Relaxed structures: K2AlH5

One point defect at a time was put into K2AlH5: H vacancy (2-fold site); H vacancy (1-fold site); Cu interstitial. The perfect cell has 32 atoms. Its lattice was held, and the atoms relaxed.

K2AlH5 (P4/mmm), relaxed in r2SCAN+D3(BJ):
{"group": "P4/mmm", "cell": {"a": 5.774, "c": 3.598}, "sites": [["Al", "1a", 0, 0, 0], ["H", "1b", 0, 0, 0.5], ["H", "4j", 0.2116, 0.2116, 0], ["K", "2e", 0, 0.5, 0.5]]}

A neutral H vacancy (2-fold site) in K2AlH5 (P4/mmm), 32-atom cell, spin-polarized, relaxed in HSE06:
{"group": "I4/mmm", "cell": {"a": 8.278, "c": 14.516}, "sites": [["Al", "4e", 0, 0, 0.1222], ["Al", "4e", 0, 0, 0.3741], ["H", "2b", 0, 0, 0.5], ["H", "4e", 0, 0, 0.247], ["H", "16n", 0, 0.209, 0.3736], ["H", "16n", 0, 0.2096, 0.1212], ["K", "8f", 0.25, 0.25, 0.25], ["K", "8h", 0.2482, 0.2482, 0.5]]}

A neutral H vacancy (2-fold site) in K2AlH5 (P4/mmm), 32-atom cell, spin-polarized, relaxed in PBEsol:
{"group": "I4/mmm", "cell": {"a": 8.159, "c": 14.458}, "sites": [["Al", "4e", 0, 0, 0.1204], ["Al", "4e", 0, 0, 0.3735], ["H", "2b", 0, 0, 0.5], ["H", "4e", 0, 0, 0.2461], ["H", "16n", 0, 0.213, 0.3732], ["H", "16n", 0, 0.2137, 0.12], ["K", "8f", 0.25, 0.25, 0.25], ["K", "8h", 0.247, 0.247, 0.5]]}

A neutral H vacancy (2-fold site) in K2AlH5 (P4/mmm), 32-atom cell, spin-polarized, relaxed in r2SCAN:
{"group": "I4/mmm", "cell": {"a": 8.256, "c": 14.463}, "sites": [["Al", "4e", 0, 0, 0.122], ["Al", "4e", 0, 0, 0.374], ["H", "2b", 0, 0, 0.5], ["H", "4e", 0, 0, 0.2468], ["H", "16n", 0, 0.2092, 0.3735], ["H", "16n", 0, 0.21, 0.1209], ["K", "8f", 0.25, 0.25, 0.25], ["K", "8h", 0.2478, 0.2478, 0.5]]}

A neutral H vacancy (2-fold site) in K2AlH5 (P4/mmm), 32-atom cell, spin-polarized, relaxed in r2SCAN+D3(BJ):
{"group": "I4/mmm", "cell": {"a": 8.166, "c": 14.392}, "sites": [["Al", "4e", 0, 0, 0.1215], ["Al", "4e", 0, 0, 0.3738], ["H", "2b", 0, 0, 0.5], ["H", "4e", 0, 0, 0.2467], ["H", "16n", 0, 0.2111, 0.3734], ["H", "16n", 0, 0.2119, 0.1208], ["K", "8f", 0.25, 0.25, 0.25], ["K", "8h", 0.2475, 0.2475, 0.5]]}

A neutral H vacancy (1-fold site) in K2AlH5 (P4/mmm), 32-atom cell, spin-polarized, relaxed in HSE06:
{"group": "Imm2", "cell": {"a": 8.278, "b": 14.516, "c": 8.278}, "sites": [["Al", "2a", 0, 0, 0.9988], ["Al", "2b", 0, 0.5, 0.9992], ["Al", "4d", 0, 0.2497, 0.9993], ["H", "2a", 0, 0, 0.793], ["H", "2b", 0, 0.5, 0.2091], ["H", "2b", 0, 0.5, 0.7899], ["H", "4c", 0.2093, 0, 0.0061], ["H", "4c", 0.2094, 0.5, 0.9996], ["H", "4d", 0, 0.125, 0.0028], ["H", "4d", 0, 0.2496, 0.7897], ["H", "4d", 0, 0.2505, 0.2087], ["H", "4d", 0, 0.3749, 0.9988], ["H", "8e", 0.2097, 0.25, 0.9991], ["K", "8e", 0.2474, 0.3737, 0.7497], ["K", "8e", 0.2489, 0.3745, 0.2478]]}

A neutral H vacancy (1-fold site) in K2AlH5 (P4/mmm), 32-atom cell, spin-polarized, relaxed in PBEsol:
{"group": "Imm2", "cell": {"a": 8.159, "b": 14.458, "c": 8.159}, "sites": [["Al", "2a", 0, 0, 0.9995], ["Al", "2b", 0, 0.5, 0.9988], ["Al", "4d", 0, 0.2497, 0.9994], ["H", "2a", 0, 0, 0.79], ["H", "2b", 0, 0.5, 0.2127], ["H", "2b", 0, 0.5, 0.7854], ["H", "4c", 0.2135, 0, 0.0068], ["H", "4c", 0.2135, 0.5, 0.999], ["H", "4d", 0, 0.1248, 0.0052], ["H", "4d", 0, 0.2493, 0.7858], ["H", "4d", 0, 0.2507, 0.2129], ["H", "4d", 0, 0.3749, 0.9983], ["H", "8e", 0.2137, 0.25, 0.9992], ["K", "8e", 0.2468, 0.3733, 0.7494], ["K", "8e", 0.2488, 0.3745, 0.2477]]}

A neutral H vacancy (1-fold site) in K2AlH5 (P4/mmm), 32-atom cell, spin-polarized, relaxed in r2SCAN:
{"group": "Imm2", "cell": {"a": 8.256, "b": 14.463, "c": 8.256}, "sites": [["Al", "2a", 0, 0, 0.9989], ["Al", "2b", 0, 0.5, 0.9989], ["Al", "4d", 0, 0.2498, 0.9994], ["H", "2a", 0, 0, 0.7929], ["H", "2b", 0, 0.5, 0.209], ["H", "2b", 0, 0.5, 0.7892], ["H", "4c", 0.2097, 0.5, 0.9993], ["H", "4c", 0.2099, 0, 0.0059], ["H", "4d", 0, 0.125, 0.004], ["H", "4d", 0, 0.2493, 0.7895], ["H", "4d", 0, 0.2509, 0.2091], ["H", "4d", 0, 0.3749, 0.9984], ["H", "8e", 0.2099, 0.25, 0.9992], ["K", "8e", 0.2472, 0.3735, 0.7493], ["K", "8e", 0.2489, 0.3746, 0.248]]}

A neutral H vacancy (1-fold site) in K2AlH5 (P4/mmm), 32-atom cell, spin-polarized, relaxed in r2SCAN+D3(BJ):
{"group": "Imm2", "cell": {"a": 8.166, "b": 14.392, "c": 8.166}, "sites": [["Al", "2a", 0, 0, 0.9993], ["Al", "2b", 0, 0.5, 0.9989], ["Al", "4d", 0, 0.2498, 0.9995], ["H", "2a", 0, 0, 0.7912], ["H", "2b", 0, 0.5, 0.2108], ["H", "2b", 0, 0.5, 0.7875], ["H", "4c", 0.2116, 0.5, 0.9992], ["H", "4c", 0.2119, 0, 0.0056], ["H", "4d", 0, 0.125, 0.0041], ["H", "4d", 0, 0.2494, 0.7878], ["H", "4d", 0, 0.2508, 0.211], ["H", "4d", 0, 0.3749, 0.9985], ["H", "8e", 0.2118, 0.2501, 0.9993], ["K", "8e", 0.2474, 0.3736, 0.7493], ["K", "8e", 0.2491, 0.3747, 0.2483]]}

A neutral Cu interstitial in K2AlH5 (P4/mmm), 32-atom cell, spin-polarized, relaxed in HSE06:
{"group": "Fmm2", "cell": {"a": 11.707, "b": 14.516, "c": 11.707}, "sites": [["Al", "8b", 0.25, 0.25, 0.2439], ["Al", "8d", 0.2431, 0, 0.2463], ["Cu", "4a", 0, 0, 0.062], ["H", "8d", 0.125, 0, 0.1369], ["H", "8d", 0.1399, 0, 0.3502], ["H", "8d", 0.1502, 0, 0.8437], ["H", "8d", 0.1623, 0, 0.6341], ["H", "16e", 0.1451, 0.2444, 0.6408], ["H", "16e", 0.1466, 0.2461, 0.8495], ["H", "16e", 0.2387, 0.1244, 0.2429], ["K", "8c", 0, 0.1211, 0.7481], ["K", "8c", 0, 0.1339, 0.2661], ["K", "16e", 0.24, 0.1259, 0.9946]]}

A neutral Cu interstitial in K2AlH5 (P4/mmm), 32-atom cell, spin-polarized, relaxed in PBEsol:
{"group": "Fmm2", "cell": {"a": 11.538, "b": 14.458, "c": 11.538}, "sites": [["Al", "8b", 0.25, 0.25, 0.2446], ["Al", "8d", 0.2453, 0, 0.2471], ["Cu", "4a", 0, 0, 0.0583], ["H", "8d", 0.1256, 0, 0.1302], ["H", "8d", 0.1379, 0, 0.3506], ["H", "8d", 0.1469, 0, 0.8493], ["H", "8d", 0.1567, 0, 0.6341], ["H", "16e", 0.143, 0.2454, 0.6393], ["H", "16e", 0.1445, 0.247, 0.8521], ["H", "16e", 0.2404, 0.1244, 0.2433], ["K", "8c", 0, 0.1219, 0.7488], ["K", "8c", 0, 0.1333, 0.2624], ["K", "16e", 0.2423, 0.1261, 0.9952]]}

A neutral Cu interstitial in K2AlH5 (P4/mmm), 32-atom cell, spin-polarized, relaxed in r2SCAN:
{"group": "Fmm2", "cell": {"a": 11.675, "b": 14.463, "c": 11.675}, "sites": [["Al", "8b", 0.25, 0.25, 0.2439], ["Al", "8d", 0.2433, 0, 0.2465], ["Cu", "4a", 0, 0, 0.065], ["H", "8d", 0.1242, 0, 0.136], ["H", "8d", 0.1399, 0, 0.3502], ["H", "8d", 0.15, 0, 0.8437], ["H", "8d", 0.1622, 0, 0.634], ["H", "16e", 0.1449, 0.2445, 0.6406], ["H", "16e", 0.1465, 0.2461, 0.8496], ["H", "16e", 0.2387, 0.1244, 0.2429], ["K", "8c", 0, 0.1208, 0.7482], ["K", "8c", 0, 0.1343, 0.2656], ["K", "16e", 0.2389, 0.1257, 0.9946]]}

A neutral Cu interstitial in K2AlH5 (P4/mmm), 32-atom cell, spin-polarized, relaxed in r2SCAN+D3(BJ):
{"group": "Fmm2", "cell": {"a": 11.548, "b": 14.392, "c": 11.548}, "sites": [["Al", "8b", 0.25, 0.25, 0.244], ["Al", "8d", 0.2438, 0, 0.2466], ["Cu", "4a", 0, 0, 0.0615], ["H", "8d", 0.1246, 0, 0.1351], ["H", "8d", 0.139, 0, 0.3511], ["H", "8d", 0.1491, 0, 0.8455], ["H", "8d", 0.1599, 0, 0.6338], ["H", "16e", 0.1439, 0.2449, 0.6398], ["H", "16e", 0.1456, 0.2463, 0.8506], ["H", "16e", 0.2393, 0.1244, 0.243], ["K", "8c", 0, 0.1208, 0.7483], ["K", "8c", 0, 0.134, 0.265], ["K", "16e", 0.2405, 0.1259, 0.9945]]}
